Relaxed structures: SrGaInS4

In SrGaInS4, every Sr atom was replaced by Ca or Ba. Each began in the structure of SrGaInS4, and the atoms and the lattice relaxed within its symmetry.

SrGaInS4 (P4/nbm), relaxed in r2SCAN+rVV10:
{"group": "P4/nbm", "origin": 2, "cell": {"a": 7.413, "c": 6.183}, "sites": [["Ga", "2d", 0.25, 0.75, 0.5], ["In", "2c", 0.25, 0.75, 0], ["S", "8m", 0.0769, 0.5769, 0.2649], ["Sr", "2a", 0.25, 0.25, 0]]}

CaGaInS4 (P4/nbm), relaxed in PBEsol:
{"group": "P4/nbm", "origin": 2, "cell": {"a": 7.136, "c": 6.134}, "sites": [["Ca", "2a", 0.25, 0.25, 0], ["Ga", "2d", 0.25, 0.75, 0.5], ["In", "2c", 0.25, 0.75, 0], ["S", "8m", 0.0689, 0.5689, 0.2623]]}

CaGaInS4 (P4/nbm), relaxed in r2SCAN+rVV10:
{"group": "P4/nbm", "origin": 2, "cell": {"a": 7.193, "c": 6.165}, "sites": [["Ca", "2a", 0.25, 0.25, 0], ["Ga", "2d", 0.25, 0.75, 0.5], ["In", "2c", 0.25, 0.75, 0], ["S", "8m", 0.0713, 0.5713, 0.2623]]}

BaGaInS4 (P4/nbm), relaxed in PBEsol:
{"group": "P4/nbm", "origin": 2, "cell": {"a": 7.624, "c": 6.18}, "sites": [["Ba", "2a", 0.25, 0.25, 0], ["Ga", "2d", 0.25, 0.75, 0.5], ["In", "2c", 0.25, 0.75, 0], ["S", "8m", 0.0815, 0.5815, 0.267]]}

BaGaInS4 (P4/nbm), relaxed in r2SCAN+rVV10:
{"group": "P4/nbm", "origin": 2, "cell": {"a": 7.69, "c": 6.205}, "sites": [["Ba", "2a", 0.25, 0.25, 0], ["Ga", "2d", 0.25, 0.75, 0.5], ["In", "2c", 0.25, 0.75, 0], ["S", "8m", 0.0835, 0.5835, 0.2673]]}

BaGaInS4 (P4/nbm), held on the lattice of SrGaInS4, relaxed in r2SCAN:
{"group": "P4/nbm", "origin": 2, "cell": {"a": 7.488, "c": 6.207}, "sites": [["Ba", "2a", 0.25, 0.25, 0], ["Ga", "2d", 0.25, 0.75, 0.5], ["In", "2c", 0.25, 0.75, 0], ["S", "8m", 0.0802, 0.5802, 0.2684]]}

BaGaInS4 (P4/nbm), held on the lattice of SrGaInS4, relaxed in PBEsol:
{"group": "P4/nbm", "origin": 2, "cell": {"a": 7.358, "c": 6.153}, "sites": [["Ba", "2a", 0.25, 0.25, 0], ["Ga", "2d", 0.25, 0.75, 0.5], ["In", "2c", 0.25, 0.75, 0], ["S", "8m", 0.0763, 0.5763, 0.2691]]}

BaGaInS4 (P4/nbm), held on the lattice of SrGaInS4, relaxed in r2SCAN+rVV10:
{"group": "P4/nbm", "origin": 2, "cell": {"a": 7.413, "c": 6.183}, "sites": [["Ba", "2a", 0.25, 0.25, 0], ["Ga", "2d", 0.25, 0.75, 0.5], ["In", "2c", 0.25, 0.75, 0], ["S", "8m", 0.0784, 0.5784, 0.2691]]}
